Relaxed structures: Sr2V2O7

One point defect at a time was put into Sr2V2O7: O vacancy (site 1 of 7); Sr interstitial. The perfect cell has 44 atoms. Its lattice was held, and the atoms relaxed.

Sr2V2O7 (P-1), relaxed in HSE06:
{"group": "P-1", "cell": {"a": 6.847, "b": 7.161, "c": 7.263, "alpha": 88.23, "beta": 63.82, "gamma": 84.02}, "sites": [["O", "2i", 0.0353, 0.9048, 0.6209], ["O", "2i", 0.1504, 0.2102, 0.9286], ["O", "2i", 0.1802, 0.4358, 0.6034], ["O", "2i", 0.2382, 0.7867, 0.1794], ["O", "2i", 0.38, 0.1118, 0.2395], ["O", "2i", 0.3834, 0.5102, 0.8443], ["O", "2i", 0.4495, 0.8061, 0.4221], ["Sr", "2i", 0.2178, 0.4295, 0.2274], ["Sr", "2i", 0.2496, 0.8484, 0.8203], ["V", "2i", 0.2188, 0.9431, 0.3472], ["V", "2i", 0.3166, 0.3372, 0.7322]]}

Sr2V2O7 (P-1), relaxed in PBEsol:
{"group": "P-1", "cell": {"a": 6.808, "b": 7.087, "c": 7.191, "alpha": 88.45, "beta": 64.02, "gamma": 84.54}, "sites": [["O", "2i", 0.0314, 0.9016, 0.6241], ["O", "2i", 0.1488, 0.2106, 0.9311], ["O", "2i", 0.1812, 0.4383, 0.5983], ["O", "2i", 0.2346, 0.7788, 0.1786], ["O", "2i", 0.3864, 0.1096, 0.2291], ["O", "2i", 0.3891, 0.5128, 0.8423], ["O", "2i", 0.447, 0.8092, 0.4266], ["Sr", "2i", 0.2143, 0.4233, 0.2253], ["Sr", "2i", 0.2486, 0.8491, 0.8226], ["V", "2i", 0.2192, 0.9408, 0.3463], ["V", "2i", 0.3189, 0.3379, 0.729]]}

Sr2V2O7 (P-1), relaxed in r2SCAN:
{"group": "P-1", "cell": {"a": 6.844, "b": 7.131, "c": 7.233, "alpha": 88.56, "beta": 63.9, "gamma": 84.58}, "sites": [["O", "2i", 0.032, 0.9032, 0.6233], ["O", "2i", 0.1497, 0.2119, 0.9305], ["O", "2i", 0.1825, 0.4375, 0.5991], ["O", "2i", 0.2351, 0.7798, 0.1799], ["O", "2i", 0.3847, 0.1087, 0.2312], ["O", "2i", 0.389, 0.5122, 0.8413], ["O", "2i", 0.448, 0.8087, 0.4254], ["Sr", "2i", 0.2142, 0.4236, 0.2257], ["Sr", "2i", 0.2487, 0.8495, 0.8226], ["V", "2i", 0.2193, 0.9405, 0.3467], ["V", "2i", 0.3191, 0.3381, 0.7292]]}

A neutral O vacancy (site 1 of 7) in Sr2V2O7 (P-1), 44-atom cell, spin-polarized, relaxed in HSE06:
43
Lattice="-3.6391 0.0133 6.5197 6.0426 -7.1713 0.099 4.0125 7.0724 6.4127" pbc="T T T"
O 4.294 -3.619 1.063
Sr 5.055 -6.014 1.205
O 2.055 -1.482 1.156
V 2.582 -0.396 2.26
O 1.083 0.688 2.473
O 6.506 -3.213 2.625
O 4.305 -1.379 2.755
O 5.002 -5.811 3.82
O 2.752 -4.049 3.97
O 2.155 -0.744 4.041
O 3.453 3.226 3.99
V 0.647 0.339 4.249
V 3.984 -4.825 4.815
V 4.7 2.432 4.8
O 6.716 -0.992 4.885
O -0.289 -0.853 4.921
Sr 0.694 -3.081 5.102
Sr 7.341 -3.267 5.15
Sr 4.276 -1.177 5.327
O 1.167 1.398 5.377
O 4.915 -3.624 5.576
O 3.366 -5.782 6.064
O 4.111 1.49 6.063
O 3.021 5.583 6.924
O 2.269 -1.539 6.996
O 5.261 -1.69 7.539
O 1.508 3.429 7.553
Sr 2.252 0.973 7.736
O 6.71 0.842 7.822
Sr -1.069 3.095 8.004
Sr 5.826 3.051 8.005
O -0.15 0.823 8.096
V 2.408 4.701 8.227
V 1.642 -2.421 8.296
V 5.883 -0.463 8.504
O 3.678 4.021 9.085
O 4.389 0.394 9.172
O 1.338 5.738 9.215
O 2.006 1.423 10.258
V 3.6 0.529 10.849
O 4.548 1.527 11.804
Sr 1.38 5.985 11.789
O 2.074 3.61 12.019

A neutral O vacancy (site 1 of 7) in Sr2V2O7 (P-1), 44-atom cell, spin-polarized, relaxed in PBEsol:
43
Lattice="-3.6355 0.0325 6.4761 6.0409 -7.1331 0.0795 3.9375 6.989 6.3511" pbc="T T T"
O 4.272 -3.651 1.041
O 2.006 -1.554 1.143
Sr 5.05 -6.015 1.206
V 2.57 -0.444 2.243
O 1.067 0.679 2.445
O 6.503 -3.237 2.623
O 4.311 -1.385 2.741
O 4.945 -5.795 3.772
O 2.698 -4.021 3.887
O 2.128 -0.757 4.032
V 0.615 0.364 4.224
V 4.654 2.409 4.731
V 3.953 -4.759 4.755
O 6.711 -0.978 4.849
O -0.316 -0.858 4.92
Sr 7.353 -3.252 5.1
Sr 0.727 -2.992 5.058
Sr 4.257 -1.12 5.276
O 1.166 1.452 5.351
O 4.906 -3.532 5.474
O 3.347 -5.668 6.072
O 4.064 1.515 6.054
O 2.962 5.491 6.828
O 2.28 -1.547 6.913
O 5.215 -1.71 7.502
O 1.398 3.374 7.504
Sr 2.164 0.956 7.62
O 6.619 0.751 7.701
Sr -1.159 2.992 7.9
Sr 5.714 2.978 7.879
O -0.164 0.825 8.013
V 1.636 -2.426 8.233
V 2.351 4.623 8.166
V 5.842 -0.516 8.489
O 4.321 0.396 9.04
O 3.627 3.896 9.015
O 1.308 5.708 9.159
O 1.963 1.325 10.19
O -0.23 3.237 10.376
V 3.564 0.524 10.67
O 4.466 1.489 11.682
Sr 1.321 5.961 11.713
O 2.07 3.6 11.871

A neutral O vacancy (site 1 of 7) in Sr2V2O7 (P-1), 44-atom cell, spin-polarized, relaxed in r2SCAN:
43
Lattice="-3.6479 0.0275 6.5036 6.0756 -7.1798 0.0934 3.9633 7.0254 6.3795" pbc="T T T"
O 4.279 -3.655 1.07
Sr 5.079 -6.043 1.202
O 2.021 -1.539 1.153
V 2.575 -0.439 2.249
O 1.087 0.686 2.458
O 6.507 -3.262 2.637
O 4.299 -1.393 2.762
O 5.017 -5.837 3.799
O 2.758 -4.056 3.926
O 2.136 -0.772 4.049
V 0.639 0.346 4.246
V 4.005 -4.813 4.786
V 4.686 2.414 4.754
O 6.719 -1.007 4.865
O -0.3 -0.836 4.962
Sr 7.391 -3.268 5.135
Sr 0.731 -3.034 5.09
Sr 4.285 -1.154 5.325
O 1.178 1.426 5.368
O 4.947 -3.595 5.523
O 3.4 -5.74 6.087
O 4.093 1.501 6.065
O 2.98 5.51 6.844
O 2.266 -1.565 6.964
O 1.434 3.384 7.544
O 5.227 -1.745 7.558
O 6.677 0.756 7.732
Sr 2.222 0.951 7.696
Sr 5.746 2.961 7.939
O -0.168 0.786 8.018
Sr -1.144 3.023 7.954
V 2.373 4.652 8.192
V 1.629 -2.443 8.287
V 5.87 -0.512 8.507
O 4.379 0.404 9.113
O 3.652 3.956 9.059
O 1.335 5.737 9.171
O 1.966 1.363 10.217
O -0.213 3.247 10.434
V 3.587 0.525 10.782
Sr 1.313 5.967 11.728
O 4.53 1.519 11.754
O 2.08 3.605 11.935

A neutral Sr interstitial in Sr2V2O7 (P-1), 44-atom cell, spin-polarized, relaxed in HSE06:
45
Lattice="-3.6391 0.0133 6.5197 6.0426 -7.1713 0.099 4.0125 7.0724 6.4127" pbc="T T T"
O 4.394 -3.649 1.032
O 2.311 -1.474 1.053
Sr 5.058 -6.038 1.164
O 1.112 0.639 2.243
V 2.703 -0.532 2.406
O 4.376 -1.559 2.912
O 4.906 -5.446 3.704
O 2.589 -3.735 3.955
V 0.612 0.399 4.013
O 2.01 -0.847 4.093
O 3.556 3.267 4.207
O -0.59 -0.763 4.625
V 3.742 -4.707 4.685
V 4.805 2.284 4.839
Sr 7.218 -3.239 5.038
O 6.472 -0.874 4.987
Sr 0.534 -2.866 5.088
O 1.103 1.46 5.262
Sr 4.057 -1.259 5.397
O 3 -5.941 5.593
O 4.674 -3.806 5.843
O 4.205 1.288 6.029
Sr -0.933 0.765 6.439
O 3.037 5.685 6.908
O 2.139 -1.377 7.051
O 1.528 3.464 7.339
O 5.158 -1.379 7.594
Sr 2.287 1.132 7.684
Sr 5.856 3.108 8.031
V 2.425 4.702 8.123
O 6.741 0.806 8.249
V 1.682 -2.422 8.305
Sr -0.73 3.462 8.385
O 0.03 0.949 8.528
V 5.653 -0.336 8.759
O 4.267 0.79 9
O 3.664 3.97 8.988
O 3.016 -3.105 9.086
O 1.241 5.516 9.076
O 2.151 1.384 10.265
O 5.167 -0.852 10.45
V 3.721 0.339 10.785
Sr 1.082 5.592 11.55
O 4.282 1.39 11.873
O 2.17 3.437 12.105

A neutral Sr interstitial in Sr2V2O7 (P-1), 44-atom cell, spin-polarized, relaxed in PBEsol:
45
Lattice="-3.6355 0.0325 6.4761 6.0409 -7.1331 0.0795 3.9375 6.989 6.3511" pbc="T T T"
O 4.323 -3.648 1.017
O 2.265 -1.417 1.02
Sr 5.02 -6.009 1.065
O 1.098 0.707 2.158
V 2.649 -0.502 2.421
O 4.278 -1.526 2.88
O 4.963 -5.43 3.609
O 2.607 -3.687 3.919
V 0.658 0.362 3.881
O 1.993 -0.899 4.088
O 3.466 3.246 4.186
O -0.562 -0.725 4.528
V 3.77 -4.711 4.598
V 4.733 2.25 4.796
Sr 7.218 -3.133 5.008
O 6.375 -0.872 4.958
Sr 0.527 -2.896 5.054
O 1.121 1.431 5.129
Sr 4.043 -1.314 5.374
O 3.046 -5.976 5.512
O 4.705 -3.831 5.791
O 4.152 1.228 6
Sr -0.854 0.783 6.355
O 2.921 5.59 6.807
O 2.058 -1.347 6.951
O 1.442 3.351 7.293
O 5.085 -1.458 7.523
Sr 2.295 1.09 7.64
Sr 5.762 2.99 7.961
V 2.352 4.604 8.064
V 1.616 -2.388 8.239
O 6.732 0.794 8.211
Sr -0.81 3.441 8.337
O 0.001 0.936 8.507
V 5.634 -0.395 8.695
O 4.253 0.797 8.933
O 3.627 3.897 8.925
O 2.957 -3.065 9.033
O 1.178 5.425 9.034
O 2.074 1.4 10.142
O 5.067 -0.894 10.379
V 3.655 0.375 10.687
Sr 1.003 5.549 11.482
O 4.259 1.495 11.743
O 2.111 3.433 12.022

A neutral Sr interstitial in Sr2V2O7 (P-1), 44-atom cell, spin-polarized, relaxed in r2SCAN:
45
Lattice="-3.6479 0.0275 6.5036 6.0756 -7.1798 0.0934 3.9633 7.0254 6.3795" pbc="T T T"
O 4.369 -3.674 1.034
O 2.294 -1.489 1.009
Sr 5.097 -6.041 1.132
O 1.142 0.679 2.194
V 2.709 -0.542 2.378
O 4.363 -1.559 2.901
O 4.959 -5.44 3.657
O 2.612 -3.711 3.934
V 0.603 0.416 3.969
O 1.985 -0.853 4.056
O 3.52 3.235 4.209
V 3.766 -4.722 4.645
O -0.603 -0.743 4.571
V 4.792 2.239 4.803
Sr 7.246 -3.2 5.044
O 6.435 -0.871 5.012
Sr 0.546 -2.853 5.074
O 1.124 1.477 5.228
Sr 4.033 -1.308 5.372
O 3.024 -5.988 5.537
O 4.69 -3.834 5.835
O 4.223 1.233 6.022
Sr -0.917 0.786 6.405
O 2.944 5.638 6.866
O 2.102 -1.382 6.992
O 1.456 3.415 7.34
O 5.135 -1.448 7.562
Sr 2.294 1.112 7.636
Sr 5.802 3.011 7.987
V 2.363 4.657 8.117
O 6.752 0.741 8.21
V 1.662 -2.425 8.279
Sr -0.808 3.405 8.38
O 0.044 0.943 8.519
V 5.65 -0.402 8.735
O 4.282 0.772 8.961
O 3.629 3.915 8.962
O 3.003 -3.103 9.075
O 1.173 5.474 9.083
O 2.141 1.363 10.194
O 5.111 -0.92 10.432
V 3.701 0.33 10.747
Sr 1.028 5.557 11.551
O 4.28 1.419 11.816
O 2.156 3.412 12.049
